Relaxed point defects in MgZnSe2 (P-4m2)

Each is one defect in a periodic cell, named by the atoms that it adds and removes. Nearby atoms may have rearranged, and its site needn't be the most stable one. Unless it was free, the lattice is the bulk crystal's, which may come from another functional.

One Se vacancy (Mg12Se23Zn12, charge +2), relaxed in r2SCAN:
47
Lattice="-4.0964 -8.1927 -5.8346 4.0964 -8.1927 5.8346 -8.1927 4.0964 5.8346" pbc="T T T"
Zn -6.691 -6.147 -2.578
Se -2.114 -12.294 -1.583
Se -6.145 -8.208 -1.536
Se -2.038 -8.219 -1.512
Se -6.139 -4.086 -1.531
Se -2.03 -4.069 -1.504
Mg -4.104 -8.15 0.015
Mg -4.094 -4.137 0.021
Mg 0.01 -8.203 0.073
Mg -8.17 -4.103 0.055
Mg 0.028 -4.087 0.068
Se -4.113 -10.222 1.498
Se -8.16 -6.166 1.532
Se -4.076 -6.144 1.547
Se -0.018 -6.144 1.544
Se -4.093 -2.073 1.518
Se -8.115 -2.027 1.521
Se -0.032 -10.299 1.565
Se -0.004 -1.989 1.56
Zn -6.157 -10.238 2.86
Zn -2.123 -10.223 2.902
Zn -10.204 -6.139 2.862
Zn -6.105 -6.13 2.911
Zn -2.046 -6.147 2.944
Zn -2.093 -2.076 2.904
Zn -6.078 -2.057 2.956
Zn -9.679 -2.048 3.293
Se -6.055 -12.278 4.263
Se -6.083 -8.217 4.278
Se -2.05 -8.208 4.295
Se 1.988 -8.188 4.26
Se -6.174 -4.11 4.322
Se -2.058 -4.091 4.294
Se -6.147 0.011 4.316
Mg -8.199 -7.759 5.462
Mg -4.068 -8.156 5.843
Mg -0.025 -8.245 5.829
Mg -4.103 -4.095 5.81
Mg -0.034 -4.057 5.822
Mg -4.103 -0.034 5.855
Se -0.046 -6.151 7.299
Se -4.109 -6.126 7.365
Se -4.103 -2.071 7.363
Zn -2.067 -6.17 8.722
Zn -6.143 -6.15 8.705
Zn -6.144 -2.05 8.696
Mg -4.083 -4.532 11.286

One Se vacancy (Mg12Se23Zn12, charge -2), relaxed in r2SCAN:
47
Lattice="-4.0964 -8.1927 -5.8346 4.0964 -8.1927 5.8346 -8.1927 4.0964 5.8346" pbc="T T T"
Mg -4.069 -7.715 -5.314
Zn -2.005 -10.261 -2.835
Se -6.114 -8.111 -1.67
Se -6.137 -4.196 -1.677
Se -2.021 -8.146 -1.593
Se -2.045 -4.178 -1.611
Se -1.97 -12.304 -1.41
Mg -8.105 -8.182 -0.056
Mg -4.094 -8.197 -0.101
Mg -8.128 -4.112 -0.073
Mg -4.109 -4.128 -0.109
Mg -0.024 -8.256 -0.014
Mg -0.044 -4.057 -0.023
Mg -0.035 -12.751 0.505
Se -4.144 -10.216 1.523
Se -8.165 -6.159 1.525
Se -4.126 -6.165 1.514
Se 0.024 -6.151 1.524
Se -7.966 -2.082 1.463
Se -4.01 -2.086 1.476
Se 0.066 -1.968 1.534
Se -0.007 -10.326 1.559
Zn -1.845 -14.28 2.157
Zn -10.453 -2.107 2.217
Zn -2.076 -10.272 2.927
Zn -2.053 -6.141 2.875
Zn -6.024 -2.057 2.904
Zn -1.983 -2.019 2.913
Zn -6.155 -10.243 3.004
Zn -6.161 -6.208 2.975
Zn 2.051 -6.134 3.005
Zn 1.996 -10.208 3.057
Se -2.07 -8.182 4.275
Se -6.113 -4.112 4.327
Se -2.051 -4.089 4.283
Se -6.133 -0.013 4.335
Se -6.252 -12.249 4.447
Se -6.246 -8.227 4.443
Se 2.124 -8.143 4.451
Mg -0.01 -4.112 5.847
Mg -4.103 -8.204 5.857
Mg -0.029 -8.156 5.851
Mg -4.076 -4.093 5.872
Se -4.193 -6.132 7.401
Se -0.255 -6.127 7.363
Se -4.092 -2.025 7.379
Zn -2.192 -6.089 8.845

One Mg vacancy (Mg11Se24Zn12, charge -2), relaxed in r2SCAN:
47
Lattice="-4.0964 -8.1927 -5.8346 4.0964 -8.1927 5.8346 -8.1927 4.0964 5.8346" pbc="T T T"
Zn -2.152 -10.27 -2.964
Zn -6.042 -6.132 -2.973
Zn -2.146 -6.117 -2.956
Se -2.037 -12.304 -1.535
Se -6.155 -8.187 -1.521
Se -2.05 -8.196 -1.533
Se -6.165 -4.094 -1.519
Se -2.051 -4.083 -1.524
Mg -8.291 -4.097 -0.054
Mg 0.002 -12.384 0.043
Mg -4.099 -8.198 -0.017
Mg -0.017 -8.195 -0.005
Mg -4.102 -4.076 -0.007
Mg -0.009 -4.002 0.046
Se 0.007 -14.444 1.472
Se 0.006 -10.257 1.512
Se -4.089 -10.246 1.523
Se -8.209 -6.139 1.528
Se -4.098 -6.143 1.529
Se 0 -6.132 1.51
Se -8.208 -2.058 1.529
Se -4.094 -2.042 1.54
Se -0.004 -1.939 1.472
Zn -2.03 -10.25 2.911
Zn -6.168 -6.166 2.912
Zn -2.029 -6.149 2.913
Zn -6.158 -2.028 2.908
Zn -1.951 -2.044 2.868
Zn -6.143 -10.351 2.956
Zn 2.035 -10.149 2.976
Zn 2.03 -6.243 2.974
Se -6.142 -8.212 4.296
Se -2.027 -8.196 4.312
Se -6.145 -4.1 4.302
Se -2.044 -4.099 4.306
Se -6.159 0.01 4.303
Se -6.261 -12.293 4.359
Se 2.155 -8.195 4.364
Mg -4.095 -8.198 5.839
Mg 0.098 -8.19 5.796
Mg -4.093 -4.101 5.847
Mg 0.023 -4.12 5.833
Mg -4.107 0.002 5.833
Se -4.098 -6.153 7.359
Se 0.015 -6.153 7.371
Se -4.106 -2.046 7.356
Zn -2.028 -6.048 8.793

One Mg vacancy (Mg11Se24Zn12, charge -1, atomic moments summing to 0.6 μB), relaxed in r2SCAN:
47
Lattice="-4.0964 -8.1927 -5.8346 4.0964 -8.1927 5.8346 -8.1927 4.0964 5.8346" pbc="T T T"
Zn -2.1 -10.228 -2.925
Zn -6.107 -6.16 -2.946
Zn -2.104 -6.137 -2.929
Se -2.043 -12.298 -1.543
Se -6.161 -8.189 -1.504
Se -2.043 -8.185 -1.501
Se -6.183 -4.11 -1.532
Se -2.072 -4.078 -1.535
Mg -4.08 -12.302 -0.001
Mg -4.103 -8.2 0.007
Mg 0.004 -8.191 0.011
Mg -8.302 -4.101 -0.033
Mg -4.122 -4.087 -0.002
Mg -0.011 -3.991 -0.007
Se -0.001 -14.46 1.526
Se -4.089 -10.253 1.535
Se 0.002 -10.284 1.503
Se -8.208 -6.137 1.537
Se -4.094 -6.144 1.536
Se 0.019 -6.102 1.519
Se -8.211 -2.055 1.525
Se -4.099 -2.043 1.533
Se -0.008 -1.943 1.535
Zn -6.152 -10.333 2.939
Zn -2.029 -10.254 2.912
Zn 2.039 -10.162 2.942
Zn -6.157 -6.16 2.919
Zn -2.025 -6.151 2.91
Zn 2.066 -6.212 2.944
Zn -6.161 -2.035 2.908
Zn -2.012 -2.028 2.903
Se -6.271 -12.297 4.338
Se -6.131 -8.219 4.29
Se -2 -8.199 4.303
Se 2.176 -8.191 4.335
Se -6.146 -4.096 4.3
Se -2.036 -4.097 4.296
Se -6.159 0.017 4.29
Mg -8.18 -8.303 5.838
Mg -4.076 -8.201 5.824
Mg 0.112 -8.196 5.803
Mg -4.091 -4.098 5.831
Mg -4.121 0.01 5.834
Se -4.102 -6.153 7.342
Se -4.095 -2.042 7.341
Se 0.002 -6.152 7.361
Zn -2.051 -6.069 8.768

One Zn vacancy (Mg12Se24Zn11, charge -2), relaxed in r2SCAN:
47
Lattice="-4.0964 -8.1927 -5.8346 4.0964 -8.1927 5.8346 -8.1927 4.0964 5.8346" pbc="T T T"
Zn -6.093 -6.137 -3
Zn -2.049 -10.186 -2.831
Se -2.049 -8.175 -1.557
Se -2.056 -4.116 -1.561
Se -2.049 -12.304 -1.531
Se -6.151 -8.185 -1.527
Se -6.161 -4.105 -1.534
Mg -4.032 -8.201 -0.053
Mg -0.066 -8.219 -0.056
Mg -4.041 -4.069 -0.062
Mg -0.079 -4.064 -0.053
Mg -4.09 -12.292 0.002
Mg -8.195 -8.176 -0.002
Mg -0.03 -16.317 0.062
Mg -0.02 -12.354 0.058
Mg -8.172 -4.029 0.057
Se -4.107 -10.239 1.536
Se 0.013 -10.235 1.527
Se -8.193 -6.146 1.538
Se -4.104 -6.136 1.508
Se 0.004 -6.141 1.495
Se 0.023 -2.051 1.529
Se -4.079 -2.042 1.531
Se 0.015 -14.335 1.562
Se -8.212 -2.042 1.557
Zn -6.2 -2.041 2.835
Zn -2.025 -10.257 2.914
Zn -6.143 -10.248 2.947
Zn -6.144 -6.146 2.923
Zn -2.044 -6.139 2.878
Zn 2.031 -6.142 2.91
Zn -2.02 -2.022 2.898
Zn 2.037 -10.296 3.003
Se -6.155 -12.289 4.338
Se -6.146 -8.193 4.326
Se -2.053 -8.177 4.289
Se 2.043 -8.173 4.299
Se -6.138 -4.09 4.303
Se -2.044 -4.092 4.297
Se -6.148 -0.003 4.313
Mg -0.002 -8.19 5.83
Mg -4.102 -4.104 5.83
Mg -4.08 -8.255 5.887
Se -4.112 -6.136 7.364
Se -0.04 -6.143 7.371
Se -4.092 -2.047 7.361
Zn -2.084 -6.141 8.774

One Zn vacancy (Mg12Se24Zn11, charge -1, atomic moments summing to 0.6 μB), relaxed in r2SCAN:
47
Lattice="-4.0964 -8.1927 -5.8346 4.0964 -8.1927 5.8346 -8.1927 4.0964 5.8346" pbc="T T T"
Zn -6.102 -6.144 -2.995
Se -2.038 -12.29 -1.528
Se -2.056 -8.259 -1.499
Se -6.166 -8.192 -1.543
Se -6.182 -4.1 -1.542
Se -2.056 -4.048 -1.526
Mg -8.197 -8.179 -0.004
Mg -4.106 -8.195 -0.023
Mg -4.103 -4.104 -0.046
Mg -0.025 -16.298 0.052
Mg 0.003 -12.367 0.054
Mg -8.192 -4.02 0.052
Se -4.106 -10.242 1.53
Se -0.007 -10.237 1.511
Se -8.181 -6.139 1.53
Se -4.106 -6.145 1.521
Se 0.001 -6.131 1.512
Se -4.08 -2.059 1.507
Se 0.007 -2.038 1.518
Se 0.047 -14.336 1.612
Se -8.225 -2.042 1.596
Zn -6.181 -2.042 2.841
Zn 2.044 -10.253 2.92
Zn -6.144 -10.247 2.941
Zn -2.041 -10.248 2.917
Zn -6.143 -6.15 2.935
Zn -10.236 -6.125 2.911
Zn -2.052 -6.142 2.9
Zn -2.039 -2.037 2.898
Se -6.158 -12.282 4.333
Se -6.141 -8.197 4.325
Se -2.064 -8.186 4.293
Se 2.043 -8.178 4.295
Se -6.121 -4.087 4.297
Se -2.041 -4.092 4.293
Se -6.136 -0.002 4.3
Mg -0.015 -8.194 5.825
Mg -8.191 -4.089 5.801
Mg -4.088 -4.095 5.829
Mg 0.001 -4.1 5.835
Mg -8.215 0.025 5.798
Mg -4.088 -8.257 5.888
Se -4.098 -6.135 7.359
Se -0.028 -6.147 7.362
Se -4.092 -2.042 7.362
Zn -6.149 -2.04 8.735
Zn -2.065 -6.136 8.774

One interstitial Se atom (Mg12Se25Zn12, charge -2), loosely relaxed in r2SCAN:
49
Lattice="-4.0964 -8.1927 -5.8346 4.0964 -8.1927 5.8346 -8.1927 4.0964 5.8346" pbc="T T T"
Zn -6.644 -6.157 -2.695
Se -2.008 -8.161 -1.569
Se -2.068 -4.114 -1.572
Se -1.959 -12.321 -1.54
Se -6.215 -8.265 -1.403
Se -6.345 -4.027 -1.427
Mg -4.158 -4.074 -0.084
Mg -3.991 -12.386 0.02
Mg -4.068 -8.192 -0.038
Mg -0.017 -4.078 -0.01
Mg -8.415 -3.808 0.086
Mg -8.187 -8.164 0.174
Se -4.009 -6.104 1.434
Se -4.099 -10.279 1.464
Se -0.037 -10.311 1.46
Se 0.011 -6.169 1.499
Se -8.188 -5.985 1.469
Se -3.828 -2.092 1.528
Se 0.121 -1.988 1.5
Se -0.681 -14.319 1.787
Se -7.566 -2.018 1.804
Zn -6.094 -6.001 2.754
Zn -10.123 -2.029 2.796
Zn -6.16 -10.294 2.922
Zn -2.071 -10.291 2.874
Zn 1.979 -10.245 2.886
Zn -10.153 -6.153 2.924
Zn -2.022 -6.19 2.915
Zn 2.041 -6.191 2.927
Zn -1.85 -2.046 2.943
Zn -5.683 -2.054 3.141
Se -6.15 -8.027 3.992
Se -6.243 -12.513 4.076
Se -2.096 -8.247 4.281
Se 2.065 -8.224 4.313
Se -1.943 -4.139 4.306
Se -5.986 -4.15 4.386
Se -6.07 0.002 4.447
Mg -4.24 -8.49 5.816
Mg -0.017 -8.272 5.808
Mg -8.132 -4.131 5.783
Mg -8.116 -12.04 5.919
Mg -8.064 -8.433 5.883
Mg -3.966 -4.215 5.889
Se -6.181 -10.223 6.243
Se -4.257 -6.332 7.259
Se -0.257 -6.255 7.315
Se -4.124 -2.125 7.359
Zn -2.278 -6.346 8.658

One interstitial Se atom (Mg12Se25Zn12, charge -1, atomic moments summing to 0.7 μB), relaxed in r2SCAN:
49
Lattice="-4.0964 -8.1927 -5.8346 4.0964 -8.1927 5.8346 -8.1927 4.0964 5.8346" pbc="T T T"
Zn -6.516 -6.131 -2.689
Se -1.97 -12.235 -1.717
Se -6.102 -8.211 -1.454
Se -1.926 -8.198 -1.496
Se -2.022 -4.085 -1.47
Se -6.286 -4.06 -1.418
Mg -3.853 -12.457 0.025
Mg -4.001 -8.204 0.007
Mg -4.13 -4.092 -0.008
Mg -8.142 -8.152 0.081
Mg 0.008 -4.064 0.088
Mg -8.467 -3.875 0.067
Se -1.275 -14.252 1.071
Se -0.059 -10.368 1.482
Se -4.055 -10.318 1.454
Se 0.015 -6.185 1.516
Se -3.994 -6.134 1.497
Se -8.133 -6.015 1.455
Se 0.092 -1.924 1.49
Se -3.849 -2.068 1.552
Se -7.652 -2.039 1.694
Zn -6.139 -10.303 2.812
Zn -10.147 -6.076 2.837
Zn -6.071 -6.074 2.805
Zn -2.075 -10.282 2.918
Zn 1.956 -10.307 2.862
Zn -1.995 -6.202 2.963
Zn -1.854 -2.066 2.964
Zn -5.729 -2.059 3.103
Zn -9.718 -2.022 3.107
Se -6.24 -12.394 4.129
Se -6.111 -8.154 4.053
Se 2.006 -8.273 4.196
Se -2.087 -8.254 4.33
Se -1.878 -4.142 4.331
Se -5.998 -4.156 4.36
Se -6.107 -0.02 4.433
Mg -8.105 -8.298 5.721
Mg -8.219 -12.136 5.789
Mg -4.254 -8.413 5.837
Mg 0.022 -8.22 5.832
Mg -3.94 -4.212 5.848
Mg -8.081 -4.172 5.868
Se -6.58 -10.237 6.767
Se -4.245 -6.298 7.287
Se -4.095 -2.106 7.287
Se -0.311 -6.245 7.409
Zn -2.306 -6.295 8.745
Zn -6.12 -2.085 8.715

One interstitial Mg atom (Mg13Se24Zn12, charge +2), loosely relaxed in r2SCAN:
49
Lattice="-4.0964 -8.1927 -5.8346 4.0964 -8.1927 5.8346 -8.1927 4.0964 5.8346" pbc="T T T"
Mg -4.093 -8.194 -2.92
Zn -6.281 -6.01 -2.923
Se -2.057 -12.332 -1.529
Se -6.125 -8.194 -1.509
Se -2.057 -8.19 -1.509
Se -6.135 -4.074 -1.506
Se -2.056 -4.055 -1.522
Mg -8.191 -4.089 0.002
Mg -4.095 -4.1 0.013
Mg 0.063 -8.193 0.088
Mg -4.094 -8.186 0.228
Se -0.004 -14.355 1.502
Se -0.025 -10.272 1.529
Se -8.141 -6.139 1.525
Se -0.021 -6.111 1.525
Se -8.156 -2.042 1.518
Se -4.124 -2.042 1.515
Se 0.001 -2.034 1.5
Se -4.089 -10.289 1.565
Se -4.09 -6.093 1.584
Zn -6.145 -10.245 2.916
Zn -2.05 -10.229 2.938
Zn -10.108 -6.277 2.908
Zn -2.041 -6.157 2.942
Zn -2.18 -2.184 2.921
Zn -6.139 -2.056 2.94
Zn -10.106 -1.917 2.913
Zn -6.124 -6.141 2.968
Se 1.992 -8.197 4.238
Se -6.092 -12.303 4.265
Se -6.129 -8.208 4.298
Se -2.048 -8.195 4.297
Se -6.168 -4.088 4.32
Se -2.053 -4.122 4.331
Se -6.111 0.01 4.29
Mg -4.084 -8.182 5.824
Mg -0.01 -8.2 5.809
Mg -8.178 -8.136 5.763
Mg -4.114 -4.106 5.841
Mg -0.005 -4.094 5.836
Mg -8.17 -0.058 5.755
Mg -4.15 -0.014 5.895
Se -0.025 -6.157 7.332
Se -4.101 -6.151 7.358
Se -4.087 -2.06 7.367
Zn -6.145 -6.143 8.7
Zn -2.063 -6.149 8.722
Zn -6.148 -2.057 8.704
Mg -4.105 -4.098 11.429

One interstitial Mg atom (Mg13Se24Zn12, charge +1, atomic moments summing to 0.5 μB), loosely relaxed in r2SCAN:
49
Lattice="-4.0964 -8.1927 -5.8346 4.0964 -8.1927 5.8346 -8.1927 4.0964 5.8346" pbc="T T T"
Mg -4.081 -8.198 -2.92
Zn -6.285 -6.021 -2.927
Se -2.058 -12.345 -1.525
Se -6.113 -8.194 -1.498
Se -2.067 -8.187 -1.472
Se -6.137 -4.069 -1.512
Se -2.062 -4.042 -1.515
Mg -8.183 -4.087 0.005
Mg -4.102 -4.095 0.011
Mg 0.05 -8.192 0.087
Mg -4.098 -8.179 0.238
Se -0.018 -14.369 1.478
Se -0.025 -10.279 1.517
Se -8.122 -6.138 1.523
Se -0.008 -6.103 1.513
Se -8.152 -2.041 1.52
Se -4.137 -2.044 1.515
Se 0.006 -2.023 1.474
Se -4.091 -10.291 1.566
Se -4.08 -6.081 1.591
Zn -6.144 -10.244 2.916
Zn -2.047 -10.23 2.938
Zn -10.108 -6.266 2.917
Zn -2.022 -6.151 2.941
Zn -2.166 -2.182 2.907
Zn -6.14 -2.056 2.936
Zn -10.123 -1.921 2.917
Zn -6.116 -6.136 2.965
Se 1.98 -8.199 4.234
Se -6.091 -12.304 4.266
Se -6.126 -8.206 4.303
Se -2.044 -8.193 4.291
Se -6.168 -4.087 4.333
Se -2.049 -4.127 4.334
Se -6.107 0.009 4.299
Mg -8.184 -8.153 5.763
Mg -4.073 -8.19 5.823
Mg -0.015 -8.205 5.813
Mg -4.106 -4.109 5.841
Mg -0.005 -4.099 5.836
Mg -8.176 -0.041 5.754
Mg -4.131 -0.008 5.892
Se -0.047 -6.161 7.328
Se -4.11 -6.156 7.353
Se -4.084 -2.06 7.363
Zn -2.074 -6.153 8.72
Zn -6.154 -6.146 8.706
Zn -6.146 -2.058 8.711
Mg -4.114 -4.1 11.42

Se in place of one Mg atom (Mg11Se25Zn12, charge +2), relaxed in r2SCAN:
48
Lattice="-4.0964 -8.1927 -5.8346 4.0964 -8.1927 5.8346 -8.1927 4.0964 5.8346" pbc="T T T"
Zn -6.248 -6.17 -2.859
Se -2.063 -12.261 -1.533
Se -6.138 -8.204 -1.527
Se -2.05 -8.199 -1.507
Se -6.166 -4.104 -1.548
Se -2.079 -4.123 -1.539
Mg -4.102 -8.206 0.029
Mg -4.127 -4.129 0.002
Mg -8.155 -4.105 0.055
Se -8.174 -6.16 1.527
Se -4.091 -6.156 1.534
Se -4.118 -2.065 1.506
Se -8.181 -2.038 1.516
Se -0.011 -14.295 1.574
Se -4.098 -10.256 1.563
Se -0.001 -10.24 1.562
Se 0.015 -6.141 1.551
Se -0.014 -2.08 1.555
Zn -2.055 -10.23 2.938
Zn -6.165 -10.114 2.863
Zn -6.121 -6.125 2.92
Zn -2.056 -6.141 2.907
Zn -6.144 -2.073 2.916
Zn -10.14 -6.111 2.952
Zn -10.139 -2.087 2.96
Zn -2.169 -2.034 2.954
Se 2.037 -8.195 4.248
Se -6.139 -12.288 4.253
Se -6.128 -8.169 4.314
Se -2.005 -8.181 4.292
Se -6.149 -4.095 4.302
Se -2.029 -4.086 4.269
Se -6.142 -0.021 4.3
Mg -4.059 -8.195 5.808
Mg -8.187 -8.125 5.782
Mg -8.172 -4.097 5.847
Mg -4.085 -4.09 5.79
Mg -0.021 -4.073 5.832
Mg -8.202 -0.066 5.772
Mg -4.095 0 5.825
Mg -0.035 -8.189 5.891
Se -4.094 -6.139 7.33
Se -4.086 -2.054 7.342
Se -0.024 -6.121 7.369
Zn -6.11 -6.253 8.686
Zn -2.087 -6.261 8.693
Zn -6.106 -1.934 8.684
Se -4.088 -4.098 11.66

Se in place of one Mg atom (Mg11Se25Zn12, charge -2), loosely relaxed in r2SCAN:
48
Lattice="-4.0964 -8.1927 -5.8346 4.0964 -8.1927 5.8346 -8.1927 4.0964 5.8346" pbc="T T T"
Se -4.173 -5.818 -3.715
Zn -2.113 -10.341 -2.89
Zn -6.357 -6.161 -2.719
Zn -1.969 -6.067 -2.707
Se -1.985 -12.408 -1.51
Se -6.223 -8.27 -1.461
Se -2.001 -8.225 -1.511
Se -6.379 -4.054 -1.374
Se -2.03 -3.999 -1.388
Mg -4.087 -8.173 -0.074
Mg 0.015 -8.27 0.03
Mg -4.192 -4.067 -0.038
Mg -0.001 -4.005 0.136
Mg -8.692 -3.928 0.102
Se -0.019 -10.407 1.405
Se -4.031 -10.25 1.389
Se -0.004 -6.185 1.505
Se -8.262 -6.073 1.514
Se -4.091 -6.134 1.469
Se -4.095 -2.064 1.557
Se 0 -1.995 1.604
Se -8.18 -1.948 1.632
Zn -6.117 -10.215 2.714
Zn -6.159 -6.089 2.83
Zn -2.026 -10.367 2.863
Zn 1.943 -10.241 2.88
Zn -2.045 -6.212 2.884
Zn -1.993 -2.133 2.905
Zn -6.12 -2.019 2.943
Zn 2.019 -6.295 2.964
Se -6.042 -12.328 3.872
Se -6.091 -8.166 4.124
Se -2.013 -8.278 4.245
Se 2.126 -8.303 4.261
Se -2.04 -4.186 4.315
Se -6.143 -4.096 4.29
Se -6.197 0.022 4.327
Mg -4.101 -8.257 5.727
Mg 0.109 -8.282 5.733
Mg -8.037 -8.606 5.758
Mg 0.047 -4.183 5.812
Mg -4.096 -4.122 5.821
Se -7.309 -11.204 5.945
Mg -4.168 0.048 5.865
Se -4.19 -6.226 7.247
Se -0.016 -6.254 7.311
Se -4.158 -2.047 7.297
Zn -2.147 -6.273 8.592

Se in place of one Mg atom (Mg11Se25Zn12, charge -4), loosely relaxed in r2SCAN:
48
Lattice="-4.0964 -8.1927 -5.8346 4.0964 -8.1927 5.8346 -8.1927 4.0964 5.8346" pbc="T T T"
Se -3.799 -5.544 -3.14
Zn -6.353 -6.164 -3.008
Se -1.945 -12.222 -1.774
Se -6.147 -8.257 -1.575
Se -6.442 -4.048 -1.523
Se -1.843 -8.236 -1.439
Se -1.625 -3.856 -1.295
Mg -4.033 -4.328 -0.595
Mg -4.041 -8.29 -0.113
Mg -8.119 -8.242 -0.011
Mg -8.454 -4.079 -0.01
Mg -0.111 -12.748 0.192
Se -1.875 -14.547 0.476
Se -3.977 -2.165 1.349
Se -4.139 -10.387 1.405
Se -0.166 -10.406 1.356
Se -4.081 -6.191 1.387
Se -8.114 -6.151 1.468
Se 0.012 -6.147 1.467
Se 0.089 -1.712 1.52
Se -8.056 -2.074 1.572
Zn 1.854 -10.409 2.728
Zn -2.136 -10.272 2.848
Zn -2.043 -6.197 2.849
Zn -10.224 -6.082 2.836
Zn -5.922 -2.079 2.831
Zn -1.928 -2.125 2.802
Zn -6.132 -10.434 2.926
Zn -6.085 -6.254 2.891
Zn -9.797 -1.916 3.299
Se 1.911 -8.408 3.945
Se -6.175 -8.319 4.325
Se -1.997 -8.233 4.259
Se -5.999 -4.167 4.264
Se -1.87 -4.182 4.267
Se -6.106 -0.099 4.392
Se -6.511 -12.215 4.515
Mg -4.05 -8.283 5.774
Mg -3.923 -4.199 5.794
Mg 0.236 -8.052 5.867
Mg 0.328 -4.51 5.898
Mg -8.016 -4.169 5.884
Mg -7.936 0.213 6.151
Se -4.261 -6.254 7.26
Se -4.057 -2.132 7.286
Se -0.64 -6.216 7.596
Zn -6.138 -2.152 8.748
Zn -2.484 -6.071 9.031

Se in place of one Mg atom (Mg11Se25Zn12, charge +1, atomic moments summing to 0.7 μB), relaxed in r2SCAN:
48
Lattice="-4.0964 -8.1927 -5.8346 4.0964 -8.1927 5.8346 -8.1927 4.0964 5.8346" pbc="T T T"
Zn -6.135 -6.147 -2.887
Zn -2.051 -6.14 -2.896
Se -2.04 -12.271 -1.506
Se -6.148 -8.178 -1.498
Se -2.045 -8.167 -1.492
Se -6.184 -4.091 -1.514
Se -2.073 -4.081 -1.514
Mg -4.102 -12.281 0.005
Mg -8.207 -8.161 -0.008
Mg -4.098 -8.188 0.025
Mg -4.128 -4.099 0.012
Mg -0.017 -4.107 -0.005
Mg -8.188 -4.079 0.071
Se -0.025 -10.257 1.526
Se -4.084 -10.244 1.546
Se -8.194 -6.139 1.548
Se -4.096 -6.14 1.544
Se 0 -6.145 1.538
Se -8.204 -2.02 1.546
Se -4.107 -2.049 1.542
Se -0.002 -14.323 1.583
Se -0.006 -2.143 1.675
Zn -6.154 -10.095 2.846
Zn -2.046 -10.24 2.945
Zn -6.133 -6.12 2.927
Zn -2.053 -6.139 2.917
Zn -6.157 -2.04 2.928
Zn -10.168 -6.103 2.995
Zn -2.13 -2.024 2.991
Se -6.066 -12.27 4.164
Se 1.983 -8.178 4.155
Se -6.134 -8.163 4.319
Se -1.999 -8.186 4.303
Se -6.147 -4.081 4.307
Se -2.041 -4.1 4.308
Se -6.162 0.015 4.309
Mg -8.181 -8.218 5.842
Mg -4.06 -8.2 5.812
Mg -8.178 -4.1 5.846
Mg -4.096 -4.095 5.815
Mg 0.004 -8.197 5.88
Se -4.094 -6.147 7.34
Se -4.092 -2.031 7.334
Se 0.033 -6.14 7.359
Zn -6.154 -6.232 8.671
Zn -2.034 -6.232 8.666
Zn -6.126 -1.906 8.673
Se -4.088 -4.48 11.332

Se in place of one Mg atom (Mg11Se25Zn12, charge -1, atomic moments summing to 0.6 μB), loosely relaxed in r2SCAN:
48
Lattice="-4.0964 -8.1927 -5.8346 4.0964 -8.1927 5.8346 -8.1927 4.0964 5.8346" pbc="T T T"
Zn -2.15 -10.305 -2.932
Zn -6.34 -6.189 -2.729
Zn -1.997 -6.11 -2.743
Se -2.036 -12.355 -1.543
Se -6.205 -8.266 -1.462
Se -2.031 -8.228 -1.519
Se -6.23 -4.071 -1.44
Se -2.036 -4.039 -1.433
Mg -4.091 -8.177 -0.036
Mg 0.001 -8.245 0.013
Mg -8.345 -4.081 0.014
Mg -4.13 -4.083 0.021
Mg -0.007 -4.024 0.115
Se -4.015 -10.25 1.438
Se 0.025 -10.347 1.434
Se -0.009 -6.18 1.507
Se -8.247 -6.14 1.527
Se -4.089 -6.15 1.518
Se -8.259 -2.031 1.542
Se -4.116 -2.061 1.571
Se -0.042 -2.001 1.57
Se -0.091 -14.001 2.006
Zn -6.087 -10.218 2.768
Zn -1.985 -10.312 2.857
Zn 2.02 -10.272 2.879
Zn -2.03 -6.2 2.913
Zn 2.021 -6.224 2.926
Zn -6.165 -6.124 2.868
Zn -2.008 -2.137 2.923
Zn -6.183 -2.045 2.912
Se -6.034 -12.303 4.031
Se 2.11 -8.253 4.249
Se -6.082 -8.191 4.196
Se -1.974 -8.266 4.275
Se -2.049 -4.175 4.332
Se -6.161 -4.101 4.283
Se -6.205 -0.007 4.309
Mg -8.123 -8.457 5.725
Se -7.787 -11.232 5.766
Mg 0.112 -8.262 5.801
Mg -4.062 -8.239 5.754
Mg 0.031 -4.154 5.823
Mg -4.113 -4.114 5.818
Mg -4.167 -0.004 5.852
Se -4.136 -6.205 7.282
Se -0.007 -6.215 7.342
Se -4.122 -2.066 7.334
Zn -2.11 -6.236 8.66

Se in place of one Mg atom (Mg11Se25Zn12, charge -3, atomic moments summing to 0.7 μB), loosely relaxed in r2SCAN:
48
Lattice="-4.0964 -8.1927 -5.8346 4.0964 -8.1927 5.8346 -8.1927 4.0964 5.8346" pbc="T T T"
Se -3.635 -5.568 -3.625
Zn -6.449 -6.128 -2.975
Se -2.008 -12.28 -1.781
Se -1.916 -8.289 -1.484
Se -6.131 -8.196 -1.549
Se -6.259 -4.086 -1.528
Se -1.883 -4.037 -1.382
Mg -4.051 -8.26 -0.06
Mg -8.346 -4.118 -0.066
Mg -4.087 -4.139 -0.108
Mg -0.089 -12.62 -0.027
Mg -3.794 -12.615 0.066
Mg 0.08 -3.924 0.2
Se -1.639 -14.652 0.6
Se -0.178 -10.361 1.339
Se -4.112 -10.366 1.442
Se -8.135 -6.16 1.477
Se -4.067 -6.196 1.489
Se -0.02 -6.144 1.464
Se -7.965 -2.116 1.524
Se -3.959 -2.08 1.492
Se 0.042 -1.768 1.457
Zn 1.803 -10.408 2.753
Zn -10.279 -6.14 2.78
Zn -6.131 -10.426 2.919
Zn -2.1 -10.243 2.869
Zn -6.118 -6.227 2.904
Zn -2.013 -6.188 2.923
Zn -1.871 -2.097 2.879
Zn -5.946 -2.05 2.917
Zn -9.792 -2.107 3.121
Se 1.944 -8.41 4.003
Se -6.143 -8.293 4.275
Se -1.976 -8.233 4.312
Se -6.031 -4.151 4.287
Se -1.882 -4.157 4.321
Se -6.16 -0.053 4.392
Se -6.422 -12.226 4.493
Mg -4.066 -8.282 5.796
Mg -3.963 -4.209 5.821
Mg -4.054 -0.049 5.826
Mg 0.25 -8.075 5.883
Mg -8.081 -4.137 5.852
Se -4.27 -6.265 7.308
Se -4.067 -2.131 7.294
Se -0.557 -6.194 7.549
Zn -6.162 -2.199 8.708
Zn -2.44 -6.052 8.989
